Relaxed structures: P-6m2 TaN(11-20) on F-43m BN(110)

5 cells of TaN(11-20) on 8 of BN(110), with [1-100] along [1-10]; the film is strained by +0.6% and +0.3% in the plane and +0.0% along its normal. The learned potential PET-MAD placed the film on the substrate, for up to three pairs of terminations. DFT then relaxed up to 6 Å on each side of the interface, with the rest of the substrate held and the rest of the film rigid, and the same atoms of each slab alone.

The interface (88 B, 128 N and 40 Ta atoms), relaxed in r2SCAN+rVV10:
256
Lattice="5.1061 0 0 0 14.4423 0 0 0 38.4" pbc="T T F"
N 1.276 2.765 6.849
N 3.829 2.765 6.849
N 1.276 6.375 6.849
N 3.829 6.375 6.849
N 1.276 9.986 6.849
N 3.829 9.986 6.849
N 1.276 13.596 6.849
N 3.829 13.596 6.849
B 2.553 3.421 7.068
B 5.106 3.421 7.068
B 2.553 7.031 7.068
B 5.106 7.031 7.068
B 2.553 10.642 7.068
B 5.106 10.642 7.068
B 2.553 14.253 7.068
B 5.106 14.253 7.068
N 0 0.923 8.089
N 2.553 0.923 8.089
B 1.276 1.801 8.072
B 3.829 1.801 8.072
N 0 4.534 8.089
N 2.553 4.534 8.089
B 1.276 5.412 8.072
B 3.829 5.412 8.072
N 0 8.144 8.089
N 2.553 8.144 8.089
B 1.276 9.022 8.072
B 3.829 9.022 8.072
N 0 11.755 8.089
N 2.553 11.755 8.089
B 1.276 12.633 8.072
B 3.829 12.633 8.072
N 1.276 2.706 9.396
N 3.829 2.706 9.396
B 0 3.607 9.413
B 2.553 3.607 9.413
N 1.276 6.317 9.396
N 3.829 6.317 9.396
B 0 7.217 9.413
B 2.553 7.217 9.413
N 1.276 9.928 9.396
N 3.829 9.928 9.396
B 0 10.828 9.413
B 2.553 10.828 9.413
N 1.276 13.538 9.396
N 3.829 13.538 9.396
B 0 14.439 9.413
B 2.553 14.439 9.413
N 0 0.903 10.665
N 2.553 0.903 10.665
B 1.276 1.805 10.665
B 3.83 1.805 10.665
N 0 4.513 10.665
N 2.553 4.513 10.665
B 1.276 5.416 10.665
B 3.83 5.416 10.665
N 0 8.124 10.665
N 2.553 8.124 10.665
B 1.276 9.026 10.665
B 3.83 9.026 10.665
N 0 11.734 10.665
N 2.553 11.734 10.665
B 1.276 12.637 10.665
B 3.83 12.637 10.665
B 0 0 11.941
B 2.553 0 11.941
N 1.276 2.708 11.941
N 3.83 2.708 11.941
B 0 3.611 11.941
B 2.553 3.611 11.941
N 1.276 6.319 11.941
N 3.83 6.319 11.941
B 0 7.221 11.941
B 2.553 7.221 11.941
N 1.276 9.929 11.941
N 3.83 9.929 11.941
B 0 10.832 11.941
B 2.553 10.832 11.941
N 1.276 13.54 11.941
N 3.83 13.54 11.941
N 0 0.903 13.218
N 2.553 0.903 13.218
B 1.276 1.805 13.218
B 3.83 1.805 13.218
N 0 4.513 13.218
N 2.553 4.513 13.218
B 1.276 5.416 13.218
B 3.83 5.416 13.218
N 0 8.124 13.218
N 2.553 8.124 13.218
B 1.276 9.026 13.218
B 3.83 9.026 13.218
N 0 11.734 13.218
N 2.553 11.734 13.218
B 1.276 12.637 13.218
B 3.83 12.637 13.218
B 0 0 14.495
B 2.553 0 14.495
N 1.276 2.708 14.495
N 3.83 2.708 14.495
B 0 3.611 14.495
B 2.553 3.611 14.495
N 1.276 6.319 14.495
N 3.83 6.319 14.495
B 0 7.221 14.495
B 2.553 7.221 14.495
N 1.276 9.929 14.495
N 3.83 9.929 14.495
B 0 10.832 14.495
B 2.553 10.832 14.495
N 1.276 13.54 14.495
N 3.83 13.54 14.495
N 0 0.903 15.771
N 2.553 0.903 15.771
B 1.276 1.805 15.771
B 3.83 1.805 15.771
N 0 4.513 15.771
N 2.553 4.513 15.771
B 1.276 5.416 15.771
B 3.83 5.416 15.771
N 0 8.124 15.771
N 2.553 8.124 15.771
B 1.276 9.026 15.771
B 3.83 9.026 15.771
N 0 11.734 15.771
N 2.553 11.734 15.771
B 1.276 12.637 15.771
B 3.83 12.637 15.771
B 0.007 0.007 17.025
N 3.827 2.721 17.028
B 0.008 3.619 17.019
N 1.28 6.312 17.037
N 3.82 6.312 17.004
B 0.004 7.199 17.013
B 2.543 7.203 17.045
N 3.824 9.924 17.038
B 2.55 14.431 17.037
N 1.284 2.72 17.055
B 2.547 3.62 17.053
N 1.281 9.922 17.075
B 0.006 10.813 17.071
B 2.549 10.842 17.102
N 1.268 13.544 17.069
N 3.841 13.545 17.062
N 0.013 0.984 18.297
B 3.836 1.852 18.323
N 2.539 4.542 18.345
N 0.009 4.564 18.254
B 1.274 5.43 18.337
B 3.822 5.406 18.257
N 0.004 8.095 18.268
N 2.538 8.065 18.348
B 3.812 8.946 18.263
B 1.282 8.963 18.345
N 2.555 0.948 18.373
B 1.276 1.867 18.384
N 0.005 11.704 18.393
N 2.554 11.775 18.36
B 1.291 12.581 18.393
B 3.823 12.576 18.36
B 0.035 0.009 19.379
B 0.006 3.686 19.43
N 3.844 6.286 19.441
B 2.546 14.316 19.413
N 3.847 2.819 19.488
B 5.098 7.181 19.48
N 3.841 9.733 19.501
N 1.226 6.308 19.645
B 5.092 10.649 19.624
N 3.881 13.653 19.603
N 1.239 2.834 19.668
B 2.565 3.634 19.651
B 2.568 7.071 19.702
N 1.224 9.731 19.689
N 1.257 13.663 19.662
B 2.568 10.201 20.07
N 2.945 4.332 21.322
Ta 4.597 5.836 21.281
N 2.938 7.467 21.312
Ta 4.604 8.895 21.315
Ta 4.601 2.845 21.406
N 2.933 10.38 21.547
Ta 4.507 0.042 21.584
Ta 4.537 11.804 21.554
N 3.025 1.412 21.684
N 2.96 13.065 21.842
Ta 2.107 5.866 22.737
Ta 2.122 2.963 22.825
N 0.43 4.419 22.776
N 0.42 7.322 22.754
Ta 2.092 8.779 22.812
N 0.377 10.236 22.841
N 0.419 1.518 22.893
Ta 2.1 0.092 22.975
Ta 2.068 11.68 22.983
N 0.407 13.109 22.976
Ta 4.645 2.991 24.335
N 2.932 4.436 24.27
Ta 4.644 5.87 24.263
N 2.928 7.31 24.259
Ta 4.634 8.754 24.293
Ta 4.637 0.103 24.43
N 2.937 1.551 24.396
N 2.924 10.186 24.353
Ta 4.626 11.643 24.402
N 2.925 13.099 24.466
N 0.383 1.559 25.829
Ta 2.083 2.998 25.795
N 0.381 4.444 25.782
Ta 2.083 5.875 25.754
N 0.377 7.309 25.773
Ta 2.079 8.748 25.78
N 0.376 10.183 25.814
Ta 2.073 11.639 25.845
Ta 2.075 0.103 25.853
N 0.381 13.091 25.853
Ta 4.627 0.096 27.28
N 2.938 1.539 27.274
Ta 4.627 2.985 27.28
N 2.938 4.427 27.274
Ta 4.627 5.873 27.28
N 2.938 7.316 27.274
Ta 4.627 8.762 27.28
N 2.938 10.204 27.274
Ta 4.627 11.65 27.28
N 2.938 13.093 27.274
Ta 2.075 0.095 28.73
N 0.372 1.539 28.71
Ta 2.075 2.984 28.73
N 0.372 4.427 28.71
Ta 2.075 5.872 28.73
N 0.372 7.315 28.71
Ta 2.075 8.761 28.73
N 0.372 10.204 28.71
Ta 2.075 11.649 28.73
N 0.372 13.092 28.71
Ta 4.64 0.098 30.242
N 2.933 1.538 30.223
Ta 4.64 2.986 30.242
N 2.933 4.427 30.223
Ta 4.64 5.875 30.242
N 2.933 7.315 30.223
Ta 4.64 8.763 30.242
N 2.933 10.204 30.223
Ta 4.64 11.651 30.242
N 2.933 13.092 30.223
N 0.471 1.54 31.517
N 0.471 4.429 31.517
N 0.471 7.317 31.517
N 0.471 10.206 31.517
N 0.471 13.094 31.517
Ta 1.946 0.097 31.56
Ta 1.946 2.986 31.56
Ta 1.946 5.874 31.56
Ta 1.946 8.763 31.56
Ta 1.946 11.651 31.56

The strained slab of P-6m2 TaN(11-20) alone (40 N and 40 Ta atoms), relaxed in r2SCAN+rVV10:
80
Lattice="5.1061 0 0 0 14.4423 0 0 0 23.04" pbc="T T F"
Ta 4.593 2.877 6.491
Ta 4.593 5.766 6.491
Ta 4.593 8.654 6.491
Ta 4.593 11.543 6.491
Ta 4.593 14.431 6.491
N 3.13 1.433 6.557
N 3.13 4.321 6.557
N 3.13 7.21 6.557
N 3.13 10.098 6.557
N 3.13 12.987 6.557
N 0.47 1.433 7.836
Ta 2.161 2.877 7.829
N 0.47 4.321 7.836
Ta 2.161 5.766 7.829
N 0.47 7.21 7.836
Ta 2.161 8.654 7.829
N 0.47 10.098 7.836
Ta 2.161 11.542 7.829
N 0.47 12.987 7.836
Ta 2.161 14.431 7.829
N 2.988 1.433 9.334
Ta 4.702 2.877 9.327
N 2.988 4.321 9.334
Ta 4.702 5.766 9.327
N 2.988 7.21 9.334
Ta 4.702 8.654 9.327
N 2.988 10.098 9.334
Ta 4.702 11.542 9.327
N 2.988 12.987 9.334
Ta 4.702 14.431 9.327
N 0.445 1.433 10.793
Ta 2.142 2.877 10.781
N 0.445 4.321 10.793
Ta 2.142 5.766 10.781
N 0.445 7.21 10.793
Ta 2.142 8.654 10.781
N 0.445 10.098 10.793
Ta 2.142 11.542 10.781
N 0.445 12.987 10.793
Ta 2.142 14.431 10.781
N 3.003 1.432 12.251
Ta 4.692 2.878 12.257
N 3.003 4.32 12.251
Ta 4.692 5.766 12.257
N 3.003 7.209 12.251
Ta 4.692 8.655 12.257
N 3.003 10.097 12.251
Ta 4.692 11.543 12.257
N 3.003 12.986 12.251
Ta 4.692 14.431 12.257
N 0.437 1.431 13.687
Ta 2.14 2.877 13.707
N 0.437 4.32 13.687
Ta 2.14 5.765 13.707
N 0.437 7.208 13.687
Ta 2.14 8.653 13.707
N 0.437 10.097 13.687
Ta 2.14 11.542 13.707
N 0.437 12.985 13.687
Ta 2.14 14.43 13.707
N 2.998 1.431 15.2
Ta 4.706 2.879 15.22
N 2.998 4.32 15.2
Ta 4.706 5.767 15.22
N 2.998 7.208 15.2
Ta 4.706 8.656 15.22
N 2.998 10.097 15.2
Ta 4.706 11.544 15.22
N 2.998 12.985 15.2
Ta 4.706 14.433 15.22
N 0.536 1.433 16.494
Ta 2.012 2.879 16.537
N 0.536 4.322 16.494
Ta 2.012 5.767 16.537
N 0.536 7.21 16.494
Ta 2.012 8.656 16.537
N 0.536 10.098 16.494
Ta 2.012 11.544 16.537
N 0.536 12.987 16.494
Ta 2.012 14.433 16.537
